Relaxed point defects in Ba2In2O5 (Ima2)

Each is one defect in a periodic cell, named by the atoms that it adds and removes. Nearby atoms may have rearranged, and its site needn't be the most stable one. Unless it was free, the lattice is the bulk crystal's, which may come from another functional.

One O vacancy (Ba20In20O49, charge +1, atomic moments summing to 0.6 μB), relaxed in r2SCAN:
89
Lattice="-8.3542 3.0676 8.9738 8.3542 3.0676 8.9738 -8.3542 9.2029 -2.9913" pbc="T T T"
In -4.18 6.506 -0.173
Ba -1.887 3.199 -0.063
Ba -6.467 9.241 0.021
O -6.082 5.827 0.128
O -4.148 8.352 0.798
O -8.484 10.67 1.362
O -8.23 7.693 1.477
In -4.18 2.692 2.816
In -4.169 8.827 2.83
In 0.022 3.121 3.039
O -2.249 3.344 3.046
Ba -1.835 6.047 2.959
Ba -6.531 6.052 2.974
In -8.353 9.196 2.982
O -10.639 8.897 3.08
O -6.072 9.533 3.083
O -2.282 9.538 3.15
O -4.172 6.966 3.773
O -12.554 11.447 3.795
O -8.482 10.78 4.416
O 0.142 4.647 4.47
O -8.232 7.645 4.462
O -0.153 7.644 4.467
In -4.177 6.508 5.81
In -12.56 11.918 5.832
Ba -6.523 3.151 5.919
Ba -10.191 9.143 5.941
Ba -6.525 9.287 5.938
Ba 1.839 2.993 5.973
Ba -1.838 3.147 5.965
In -8.365 6.146 5.987
In -0.01 6.145 5.989
Ba -1.833 9.297 5.961
O -6.078 5.81 6.105
O -2.287 5.792 6.102
O 2.28 6.458 6.116
O -6.062 11.941 6.095
O -2.242 12.026 6.192
O 4.194 3.893 6.777
O -4.18 8.364 6.768
O -12.551 10.056 6.769
O 0.131 4.577 7.448
O -8.222 7.705 7.443
O -0.145 7.727 7.45
O -8.48 10.712 7.432
O 0.136 10.776 7.489
O -8.49 4.63 7.574
In 4.188 3.453 8.819
In -4.174 8.831 8.807
Ba -1.823 6.045 8.949
Ba -6.457 6.113 8.88
Ba -6.532 12.177 8.934
Ba -10.174 12.347 8.927
In 0.003 3.074 8.965
Ba 1.815 6.225 8.951
In -8.357 9.2 8.954
In -0.001 9.201 8.989
Ba -1.882 12.135 8.998
O -2.287 3.381 9.082
O -10.633 8.882 9.081
O -6.082 9.495 9.12
O -2.281 9.532 9.099
O -6.101 3.451 9.176
O 4.152 5.32 9.749
O -4.148 6.979 9.764
O -4.202 13.118 9.77
O 0.134 4.628 10.444
O -8.235 7.529 10.389
O -8.494 10.722 10.45
O -8.218 13.757 10.441
O -0.143 7.643 10.467
In -4.191 6.496 11.792
In -4.191 12.658 11.809
Ba -6.523 9.293 11.936
O -6.105 5.785 12.028
In -0.009 6.127 11.968
Ba -1.838 9.282 11.951
In -8.358 12.255 11.958
O -2.295 5.796 12.113
O 2.283 6.468 12.114
O -6.072 11.925 12.113
O -4.197 8.344 12.761
O -8.204 13.824 13.418
O -0.145 7.678 13.482
In -4.181 8.818 14.794
Ba -1.829 6.044 14.918
Ba -6.524 12.166 14.931
In -8.323 15.283 14.912
O -2.291 9.54 15.09

O in place of one Ba atom (Ba19In20O51, charge -4), relaxed in r2SCAN:
90
Lattice="-8.3542 3.0676 8.9738 8.3542 3.0676 8.9738 -8.3542 9.2029 -2.9913" pbc="T T T"
In -4.21 6.561 -0.12
Ba -1.881 3.157 0.033
Ba -6.407 9.46 -0.032
O -6.077 5.813 0.19
O -4.169 8.295 0.98
O -0.208 1.585 1.519
O -8.25 7.709 1.53
O -8.555 10.677 1.474
In -4.207 2.7 2.869
Ba -6.56 6.147 3.048
Ba -1.841 6.07 3.016
In -4.189 8.8 2.977
In -8.3 9.259 3.026
In 0.002 3.102 3.106
O -2.321 3.413 3.126
O -10.702 8.884 3.148
O -2.321 9.547 3.235
O -6.13 9.212 3.282
O -4.154 6.902 3.887
O -12.513 11.547 3.891
O -0.016 4.758 4.455
O -8.342 7.637 4.51
O -0.144 7.683 4.533
O -8.512 10.666 4.584
In -4.192 6.529 5.935
In 0.094 6.148 6.039
In -8.478 6.166 6.037
Ba -10.277 9.19 5.964
Ba -6.6 9.268 5.993
Ba -1.803 9.285 6.036
In -12.531 12.184 6.024
Ba -6.564 3.198 6.085
Ba -1.655 3.176 6.098
O 2.319 6.6 6.1
O -6.11 5.882 6.205
O -2.343 11.926 6.204
O -2.305 5.86 6.275
O -6.061 11.869 6.392
O -4.202 8.474 6.734
O 4.176 3.845 6.831
O -12.568 10.229 6.869
O -8.631 4.607 7.49
O -8.3 7.706 7.504
O -0.101 7.746 7.501
O -8.542 10.731 7.525
O 0.16 10.759 7.523
O 0.165 4.698 7.577
In 4.102 3.412 8.825
In -4.196 8.898 8.788
O -6.252 3.321 8.859
O -2.099 3.283 8.907
Ba -10.311 12.457 8.863
In 0.118 3.068 8.964
In 8.276 3.093 9.018
Ba -1.83 5.987 9.029
Ba 1.823 6.257 8.982
In -8.434 9.225 9.012
In 0.017 9.242 9.028
Ba -6.583 12.175 9.048
Ba -1.836 12.212 9.021
Ba -6.554 6.037 9.05
O -10.698 8.852 9.101
O -2.292 9.577 9.103
O -6.106 9.53 9.169
O -4.165 7.054 9.667
O 4.131 5.279 9.806
O -4.222 13.13 9.817
O 0.179 4.636 10.518
O -8.327 7.674 10.47
O -0.122 7.675 10.492
O -8.546 10.774 10.506
O -8.227 13.799 10.518
O -4.159 4.298 10.703
In -4.194 6.271 11.638
O -6.238 6.023 11.847
In -4.198 12.778 11.883
In 0.022 6.166 12.024
Ba -6.533 9.198 11.969
Ba -1.888 9.262 11.985
In -8.394 12.276 12.01
O -6.075 11.977 12.146
O -2.185 5.972 12.171
O 2.283 6.529 12.153
O -4.207 8.198 12.695
O -0.101 7.73 13.5
O -8.315 13.835 13.479
In -4.293 8.648 14.729
Ba -1.879 6.058 14.925
Ba -6.503 12.313 14.943
O -2.413 9.51 15.032

O in place of one Ba atom (Ba19In20O51, charge -3, atomic moments summing to 0.9 μB), relaxed in r2SCAN:
90
Lattice="-8.3542 3.0676 8.9738 8.3542 3.0676 8.9738 -8.3542 9.2029 -2.9913" pbc="T T T"
In -4.203 6.56 -0.108
Ba -1.868 3.157 0.042
Ba -6.474 9.365 0.007
O -6.082 5.836 0.196
O -4.181 8.338 0.939
O -0.193 1.581 1.52
O -8.26 7.719 1.529
O -8.534 10.677 1.474
In -4.196 2.719 2.87
Ba -6.57 6.145 3.05
Ba -1.826 6.059 3.025
In -4.203 8.81 2.954
In -8.322 9.269 3.043
In 0.046 3.088 3.091
O -2.296 3.404 3.142
O -10.692 8.891 3.154
O -2.324 9.539 3.208
O -6.147 9.218 3.276
O -4.154 6.909 3.856
O 0.048 4.734 4.45
O -8.347 7.65 4.52
O -0.134 7.671 4.529
O -8.579 10.705 4.602
In -4.192 6.523 5.904
In -12.591 12.082 5.949
In 0.098 6.138 6.039
In -8.471 6.161 6.037
Ba -10.272 9.159 5.996
Ba -6.6 9.279 5.989
Ba -1.814 9.28 6.025
Ba -6.576 3.19 6.059
Ba -1.647 3.186 6.058
O 2.309 6.589 6.128
O -6.108 5.872 6.19
O -2.301 5.852 6.239
O -2.347 11.928 6.202
O -6.065 11.882 6.388
O -4.21 8.453 6.741
O 4.16 3.837 6.831
O -4.145 2.352 6.853
O -12.582 10.184 6.861
O -8.617 4.605 7.49
O -8.293 7.706 7.507
O -0.113 7.738 7.504
O -8.542 10.739 7.531
O 0.142 10.752 7.522
O 0.116 4.686 7.589
In 4.102 3.426 8.829
In -4.202 8.916 8.787
O -6.266 3.305 8.881
Ba -10.264 12.421 8.927
In 0.134 3.078 8.986
In 8.261 3.088 9.016
O -2.179 3.327 9.03
Ba -6.536 6.031 9.026
Ba -1.833 6.035 9.015
Ba 1.824 6.27 8.986
In -8.406 9.223 9.018
In -0.003 9.242 9.03
Ba -6.559 12.195 9.049
Ba -1.85 12.219 9.014
O -10.685 8.866 9.123
O -2.295 9.582 9.101
O -6.106 9.559 9.161
O -4.17 7.093 9.708
O 4.135 5.294 9.808
O -4.213 13.147 9.82
O -4.083 4.334 10.541
O 0.166 4.643 10.516
O -8.269 7.665 10.48
O -0.137 7.678 10.493
O -8.533 10.778 10.509
O -8.239 13.795 10.511
In -4.164 6.34 11.669
O -6.152 5.864 11.82
In -4.189 12.77 11.875
In 0.016 6.169 12.022
Ba -6.524 9.255 11.97
Ba -1.889 9.282 11.989
In -8.393 12.279 12.018
O 2.281 6.526 12.149
O -2.198 5.938 12.175
O -6.072 11.996 12.155
O -4.216 8.227 12.718
O -0.119 7.729 13.496
O -8.324 13.835 13.477
In -4.293 8.656 14.759
Ba -1.889 6.062 14.937
Ba -6.535 12.283 14.957
O -2.408 9.507 15.053
